Relaxed crystal structures

GdB (Cmcm), relaxed in r2SCAN+rVV10:
{"group": "Cmcm", "cell": {"a": 3.586, "b": 13.271, "c": 3.161}, "sites": [["Gd", "4c", 0, 0.1258, 0.25], ["B", "4c", 0, 0.4789, 0.25]]}

GdB (R-3m), relaxed in r2SCAN+rVV10:
{"group": "R-3m", "cell": {"a": 3.337, "c": 21.519}, "sites": [["Gd", "6c", 0, 0, 0.0878], ["B", "6c", 0, 0, 0.3334]]}

TiS3 (P21/m), relaxed in r2SCAN+rVV10:
{"group": "P2_1/m", "cell": {"a": 4.996, "b": 3.403, "c": 8.818, "beta": 97.44}, "sites": [["Ti", "2e", 0.2155, 0.25, 0.3476], ["S", "2e", 0.0293, 0.25, 0.822], ["S", "2e", 0.6227, 0.25, 0.8254], ["S", "2e", 0.7381, 0.25, 0.4498]]}

VSe5 (P-1), relaxed in r2SCAN+rVV10:
{"group": "P-1", "cell": {"a": 6.614, "b": 8.485, "c": 7.856, "alpha": 48.13, "beta": 58.49, "gamma": 70.02}, "sites": [["V", "2i", 0.2375, 0.0179, -0.0393], ["Se", "2i", -0.0492, 0.3156, 0.8247], ["Se", "2i", 0.8736, 0.8561, 0.3676], ["Se", "2i", 0.35, 0.1401, 0.1307], ["Se", "2i", 0.6006, 0.2791, 0.57], ["Se", "2i", 0.3656, 0.5729, 0.8284]]}
